Relaxed surfaces of RbThLa2Sb2Te2 (R-3m)

Miller indices refer to the conventional cell with roughly a = 4.6 Å, c = 48.0 Å. A slab's termination, or an adsorbate's site, needn't be the most stable one. Unless it was free, the lattice is the bulk crystal's, which may come from another functional.

A (0001) slab (4 La, 2 Rb, 4 Sb, 4 Te and 2 Th atoms), relaxed in r2SCAN+rVV10:
16
Lattice="4.5952 0 0 0 7.9591 0 0 0 31.8869" pbc="T T F"
Rb 0 7.957 8.305
Te 2.298 1.364 10.415
Te 0 5.27 10.403
La 0 2.674 12.246
La 2.298 6.609 12.213
Sb 2.298 3.979 14.149
Sb 0 7.956 14.138
Th 2.298 1.327 15.943
Th 0 5.306 15.943
Sb 0 2.656 17.749
Sb 2.298 6.633 17.738
La 0 7.938 19.641
La 2.298 4.003 19.674
Te 2.298 1.289 21.472
Te 0 5.342 21.484
Rb 0 2.655 23.581

A (0001) slab with Rb beyond the crystal's formula (2 La, 2 Rb, 2 Sb, 2 Te and 1 Th atoms), relaxed in r2SCAN+rVV10:
9
Lattice="4.5952 0 0 -2.2976 3.9796 0 0 0 31.8869" pbc="T T F"
Rb 0 0 8.107
Te 2.298 1.327 10.408
La 0 2.653 12.297
Sb 0 0 14.147
Th 2.298 1.327 15.943
Sb 0 2.653 17.74
La 0 0 19.59
Te 2.298 1.327 21.479
Rb 0 2.653 23.78
